Relaxed surfaces of Li11S16TaSb3Rb (P21)

Miller indices refer to the conventional cell with roughly a = 7.9 Å, b = 6.4 Å, c = 29.1 Å, beta = 93.9°. A slab's termination, or an adsorbate's site, needn't be the most stable one. Unless it was free, the lattice is the bulk crystal's, which may come from another functional.

A (001) slab (22 Li, 2 Rb, 32 S, 6 Sb and 2 Ta atoms), relaxed in r2SCAN+rVV10:
64
Lattice="6.3895 0 0 0 7.9006 0 0 0 43.6016" pbc="T T F"
Rb 4.663 3.872 8.068
S 1.538 3.605 9.028
S 1.716 7.682 9.119
Li 3.93 7.671 9.988
Sb 0.973 1.695 10.262
S 5.023 1.775 10.375
Li 1.135 5.629 10.469
S 5.06 5.723 10.631
S 1.849 1.715 12.45
Li 4.294 1.757 12.661
S 1.906 5.667 12.789
Sb 4.254 5.662 12.813
Li 1.082 3.625 13.753
Li 1.057 7.708 13.753
S 5.033 3.748 13.911
S 5.003 7.603 13.901
S 1.819 3.626 16.094
S 1.814 7.715 16.091
Li 4.257 3.739 16.207
Li 4.253 7.61 16.2
Sb 1.044 1.72 17.22
S 5.088 1.723 17.2
Li 1.086 5.671 17.289
S 5.015 5.674 17.455
S 1.825 1.72 19.427
Li 4.289 1.721 19.489
S 1.974 5.67 19.571
Ta 4.246 5.671 19.595
Li 1.041 3.688 20.609
Li 1.041 7.652 20.608
S 4.979 3.796 20.663
S 4.979 7.546 20.663
S 1.785 3.59 22.939
S 1.784 7.74 22.938
Li 4.236 3.698 22.993
Li 4.235 7.635 22.993
Ta 1.052 1.715 24.007
S 5.169 1.716 24.031
Li 1.094 5.665 24.112
S 5.02 5.666 24.174
S 1.821 1.712 26.147
Li 4.281 1.715 26.313
S 1.893 5.663 26.402
Sb 4.239 5.666 26.382
Li 1.062 3.647 27.395
Li 1.058 7.677 27.401
S 5.014 3.759 27.508
S 5.009 7.571 27.51
S 1.838 3.638 29.691
S 1.808 7.684 29.701
Li 4.277 3.761 29.848
Li 4.252 7.578 29.849
Sb 1.059 1.724 30.788
S 5.101 1.719 30.812
Li 1.099 5.629 30.941
S 5.044 5.671 31.151
S 1.865 1.663 32.971
Li 4.33 1.756 33.132
S 1.828 5.611 33.226
Sb 4.168 5.691 33.34
Li 0.735 7.616 33.613
S 4.911 7.605 34.483
S 4.733 3.781 34.574
Rb 1.468 3.514 35.533

A (010) slab (44 Li, 4 Rb, 64 S, 12 Sb and 4 Ta atoms), relaxed in r2SCAN+rVV10 with the first 34 atoms held:
128
Lattice="7.9006 0 0 -2.1038 29.1533 0 0 0 28.6854" pbc="T T F"
Li 4.01 12.003 13.324
Sb 3.8 17.648 13.423
Ta 5.925 2.213 13.495
Li 1.977 2.328 13.54
Li -0.043 5.606 13.506
Li 3.996 5.634 13.512
Sb 5.957 9.035 13.501
Li 1.97 9.13 13.545
Li 1.92 21.098 13.515
Li 5.747 21.123 13.506
Li -0.122 24.644 13.531
Sb 3.821 24.567 13.491
Li 1.852 27.962 13.483
Li 5.789 27.962 13.485
Li -0.193 17.865 13.552
Rb 0.068 13.851 13.869
S 5.699 16.382 13.97
S 4.05 1.142 14.227
S 7.801 1.144 14.228
S 1.874 16.551 14.213
S 5.921 4.353 14.263
S 1.98 4.623 14.339
S -0.04 7.907 14.269
S 4.027 7.94 14.27
S 6.005 11.229 14.28
S 1.998 11.398 14.287
S 3.853 19.826 14.299
S -0.128 20.151 14.346
S 1.918 23.436 14.264
S 5.733 23.449 14.263
S 3.819 26.777 14.267
S -0.129 26.923 14.417
Li 1.787 17.15 16.519
Sb 1.997 11.505 16.617
S 1.991 4.583 7.932
S -0.137 26.864 8.17
Sb 2.167 11.782 9.993
Sb -0.14 19.903 10.029
Rb 5.803 15.325 10.107
Sb 1.984 4.655 10.162
Ta -0.134 26.912 10.335
Li 0.096 1.186 10.647
Li 3.858 1.183 10.637
Li 3.817 26.879 10.625
Li 5.93 4.635 10.684
Li 0.214 8.15 10.757
Li 3.761 8.161 10.806
S 0.274 13.071 10.802
Li 3.789 19.97 10.795
Li 1.714 23.344 10.836
Li 5.909 23.345 10.804
S 0.093 5.782 11.092
S 3.87 5.785 11.098
Li 6.209 11.637 11.104
S 3.592 17.592 11.101
S 1.717 21.036 11.13
S 5.875 21.036 11.086
S 3.814 24.502 11.145
S -0.139 24.74 11.131
S 1.778 28.011 11.064
S 5.856 28.014 11.066
S 5.926 2.266 11.208
S 1.98 2.488 11.16
S 5.948 9.141 11.155
S 1.977 9.627 11.174
S 4.037 12.831 11.159
S -0.321 17.799 11.177
Li 1.553 16.462 11.426
Sb -0.184 20.35 16.649
Li -0.001 1.168 16.688
Li 3.983 1.186 16.691
Sb 1.993 4.598 16.678
Li 0.018 8.094 16.721
Li 3.82 8.053 16.697
Li 3.828 19.97 16.729
Li 1.822 23.579 16.686
Li 5.783 23.623 16.681
Ta -0.138 26.914 16.693
Li 5.988 4.482 16.752
Li 5.914 11.319 16.761
Li 3.785 26.748 16.761
Rb 5.939 15.213 16.941
S 3.91 12.718 17.269
S 3.903 17.647 17.329
S 1.984 2.374 17.421
S 3.921 5.696 17.427
S 0.084 12.665 17.35
S 1.797 21.284 17.44
S -2.018 27.961 17.438
S 0.118 5.748 17.517
S 5.822 9.019 17.538
S 1.94 9.331 17.518
S 5.777 21.34 17.458
S -0.139 24.784 17.489
S 1.715 27.988 17.477
S 5.952 2.211 17.579
S 3.793 24.472 17.572
S -0.199 18.198 17.771
Li 3.513 13.682 19.512
Sb 3.671 17.15 19.616
S -0.133 19.024 19.685
Li 1.991 1.841 19.781
Li 4.276 5.609 19.804
S 1.801 15.688 19.765
Li 1.926 20.625 19.845
Li 5.625 20.571 19.848
Li -0.175 23.855 19.768
Li 5.435 27.86 19.836
Ta 5.997 2.182 19.874
Li -0.258 6.067 19.941
Sb 5.611 9.034 19.887
Sb 3.786 24.225 19.943
Li 2.238 27.965 19.874
Li 2.018 9.345 19.953
S 5.393 15.598 20.164
Li -0.338 16.774 20.368
S 7.801 0.994 20.575
S 4.124 1.124 20.61
S 6.098 4.329 20.636
S 3.806 7.795 20.65
S 3.055 11.543 20.721
Rb 0.088 12.868 20.686
S 5.652 23.027 20.682
S 1.903 23.053 20.682
S -0.246 8.408 20.815
S 5.083 11.255 20.816
S 3.725 19.151 20.796
S 3.809 26.407 20.821

A (103) slab (44 Li, 4 Rb, 64 S, 12 Sb and 4 Ta atoms), relaxed in r2SCAN+rVV10 with the first 70 atoms held:
128
Lattice="6.3895 0 0 0 38.9338 0 0 0 30.7147" pbc="T T F"
S 4.973 8.643 12.249
S 1.815 14.702 12.209
Li 1.035 8.751 12.294
Li 4.253 14.699 12.355
Li 4.261 35.472 12.448
S 1.822 35.657 12.485
Rb 4.616 26.036 12.723
S 4.717 29.436 12.744
Sb 0.974 23.001 12.833
S 5.034 22.92 12.904
S 1.819 10.942 12.982
Li 4.286 10.906 13.015
Li 1.092 4.803 13.145
S 5.014 4.768 13.178
Sb 4.169 31.642 13.327
S 1.839 31.723 13.257
S 1.522 25.208 13.416
Rb 1.421 28.607 13.438
S 5.016 18.986 13.675
Li 1.066 19.172 13.712
Li 1.058 1.01 13.805
Li 4.23 6.959 13.866
S 1.778 7.066 13.912
S 5.01 1.008 13.951
S 1.851 21.405 14.317
Li 4.292 21.24 14.427
Li 1.082 15.163 14.533
Sb 4.238 3.112 14.641
S 5.01 15.044 14.635
S 5.092 36.12 14.609
S 1.891 3.088 14.669
Sb 1.052 36.117 14.655
Li 1.037 11.36 15.243
Li 4.258 17.28 15.227
Li 0.876 32.603 15.164
S 1.815 17.42 15.26
S 1.821 38.223 15.333
S 4.974 11.396 15.354
S 4.959 32.097 15.496
Li 4.252 38.19 15.482
Li 1.103 25.429 15.903
S 5.027 25.375 15.931
Ta 1.047 7.507 16.025
S 5.163 7.494 16.038
S 1.969 13.452 16.039
Ta 4.242 13.439 16.051
S 1.832 34.505 16.145
Li 4.298 34.451 16.173
Li 1.057 21.69 16.594
S 1.764 27.783 16.58
S 1.779 9.55 16.722
S 5.016 21.657 16.743
S 5.01 3.526 16.816
Li 1.064 3.666 16.849
Li 4.231 9.586 16.833
Li 4.07 27.277 16.912
S 1.815 5.902 17.441
Sb 1.043 17.834 17.435
S 5.086 17.859 17.407
Sb 4.247 23.763 17.421
Li 4.277 5.783 17.544
S 1.898 23.76 17.467
Li 1.097 38.64 17.649
S 5.045 38.475 17.759
S 1.815 19.938 18.125
S 4.973 13.88 18.165
Li 1.035 13.987 18.21
Li 4.253 19.936 18.271
Li 4.261 1.774 18.364
S 1.822 1.96 18.401
S 1.637 1.914 7.965
Li 3.928 2.113 8.13
S 4.966 9.72 8.637
Li 0.922 10.015 9.024
S 1.754 12.237 9.33
S 4.957 6.135 9.422
Li 4.104 11.753 9.529
Li 0.942 6.049 9.634
S 4.968 20.085 9.937
Ta 0.997 2.213 10.093
S 5.079 2.235 10.119
S 1.953 8.155 10.1
Ta 4.25 8.164 10.119
Li 0.92 20.39 10.392
S 1.749 22.626 10.659
S 4.925 16.398 10.755
S 1.793 4.226 10.882
Li 4.224 4.375 10.924
Li 0.905 16.446 10.887
Li 4.044 21.989 10.982
S 1.699 0.534 11.436
Sb 1.039 12.603 11.517
S 5.078 12.62 11.506
S 1.892 18.515 11.516
Sb 4.265 18.495 11.491
Li 4.008 0.922 11.771
S 4.964 33.207 11.765
Li 0.934 33.496 12.029
Li 4.085 16.036 18.545
Rb 4.565 31.272 18.595
S 4.715 34.649 18.617
Sb 0.984 28.327 18.737
S 5.026 28.172 18.849
Li 0.8 9.624 18.902
S 1.742 16.21 18.968
S 4.876 10.127 19.185
S 1.431 30.561 19.179
Sb 4.187 36.85 19.23
S 1.852 36.981 19.219
Li 0.906 24.788 19.379
Rb 1.424 33.852 19.368
S 4.977 24.13 19.612
Li 1.064 6.207 19.744
S 5.013 6.301 19.78
Li 4.134 26.342 20.029
S 1.79 26.812 20.332
Sb 1.081 2.447 20.591
S 5.099 2.436 20.565
S 1.851 8.33 20.586
Sb 4.23 8.384 20.587
Li 4.141 4.551 21.113
Li 0.872 37.883 21.144
S 1.763 4.541 21.329
S 4.969 37.228 21.403
Li 4.125 0.536 21.659
S 1.791 0.87 22.154
Li 0.765 8.436 22.634
S 4.837 8.599 22.803
